Relaxed surfaces of Ni2Sn5 (P4/nmm)

Miller indices refer to the conventional cell with roughly a = 4.4 Å, c = 15.5 Å. A slab's termination, or an adsorbate's site, needn't be the most stable one. Unless it was free, the lattice is the bulk crystal's, which may come from another functional.

A (001) slab (4 Ni and 10 Sn atoms), relaxed in r2SCAN:
14
Lattice="4.4013 0 0 0 4.4013 0 0 0 26.7049" pbc="T T F"
Sn 0 0 7.173
Sn 2.201 2.201 7.173
Ni 0 2.201 8.862
Sn 0 0 10.276
Sn 2.201 2.201 10.276
Ni 2.201 0 11.827
Sn 0 0 13.352
Sn 2.201 2.201 13.352
Ni 0 2.201 14.878
Sn 0 0 16.429
Sn 2.201 2.201 16.429
Ni 2.201 0 17.843
Sn 0 0 19.532
Sn 2.201 2.201 19.532

A (001) slab with H added as an adsorbate (1 H, 8 Ni and 20 Sn atoms), relaxed in r2SCAN with the first 18 atoms held:
29
Lattice="4.4013 4.4013 0 -4.4013 4.4013 0 0 0 26.7049" pbc="T T F"
Sn 0 0 5.923
Sn -2.201 2.201 5.923
Sn 2.201 2.201 5.923
Sn 0 4.401 5.923
Ni 0 2.201 7.612
Ni 0 6.602 7.612
Sn 0 0 9.026
Sn -2.201 2.201 9.026
Sn 2.201 2.201 9.026
Sn 0 4.401 9.026
Ni -2.201 4.401 10.577
Ni 2.201 4.401 10.577
Sn 0 0 12.102
Sn -2.201 2.201 12.102
Sn 2.201 2.201 12.102
Sn 0 4.401 12.102
Ni 0 2.201 13.628
Ni 0 6.602 13.628
Sn 2.185 2.201 15.126
Sn -2.196 2.201 15.237
Sn -4.391 4.401 15.197
Sn 0.011 4.402 15.197
Ni 2.224 4.335 16.661
Ni -2.178 4.467 16.661
Sn -1.705 6.602 18.233
Sn 0.1 0.159 18.262
Sn 0.1 4.243 18.262
Sn 2.188 6.602 18.356
H 2.078 2.201 19.862

A (001) slab with H added as an adsorbate (1 H, 8 Ni and 20 Sn atoms), relaxed in r2SCAN with the first 18 atoms held:
29
Lattice="4.4013 4.4013 0 -4.4013 4.4013 0 0 0 26.7049" pbc="T T F"
Sn 0 0 5.923
Sn -2.201 2.201 5.923
Sn 2.201 2.201 5.923
Sn 0 4.401 5.923
Ni 0 2.201 7.612
Ni 0 6.602 7.612
Sn 0 0 9.026
Sn -2.201 2.201 9.026
Sn 2.201 2.201 9.026
Sn 0 4.401 9.026
Ni -2.201 4.401 10.577
Ni 2.201 4.401 10.577
Sn 0 0 12.102
Sn -2.201 2.201 12.102
Sn 2.201 2.201 12.102
Sn 0 4.401 12.102
Ni 0 2.201 13.628
Ni 0 6.602 13.628
Sn 2.188 2.219 15.163
Sn 0.009 4.41 15.202
Sn 4.383 4.414 15.163
Sn 2.192 6.593 15.202
Ni -2.213 4.413 16.545
Ni 2.217 4.385 16.717
Sn -2.128 2.206 18.317
Sn -0.005 4.328 18.317
Sn -2.039 6.492 18.263
Sn 0.11 8.641 18.263
H 0.925 1.276 19.325

A (001) slab (8 Ni and 20 Sn atoms), relaxed in r2SCAN with the first 18 atoms held:
28
Lattice="4.4013 4.4013 0 -4.4013 4.4013 0 0 0 26.7049" pbc="T T F"
Sn 0 0 5.923
Sn -2.201 2.201 5.923
Sn 2.201 2.201 5.923
Sn 0 4.401 5.923
Ni 0 2.201 7.612
Ni 0 6.602 7.612
Sn 0 0 9.026
Sn -2.201 2.201 9.026
Sn 2.201 2.201 9.026
Sn 0 4.401 9.026
Ni -2.201 4.401 10.577
Ni 2.201 4.401 10.577
Sn 0 0 12.102
Sn -2.201 2.201 12.102
Sn 2.201 2.201 12.102
Sn 0 4.401 12.102
Ni 0 2.201 13.628
Ni 0 6.602 13.628
Sn -2.199 2.201 15.184
Sn -4.398 4.402 15.184
Sn 0.003 4.401 15.184
Sn -2.199 6.602 15.184
Ni -2.198 4.401 16.594
Ni 2.204 4.402 16.594
Sn 0.002 0.005 18.284
Sn 0.002 4.396 18.284
Sn -2.196 6.602 18.282
Sn 2.196 6.602 18.282
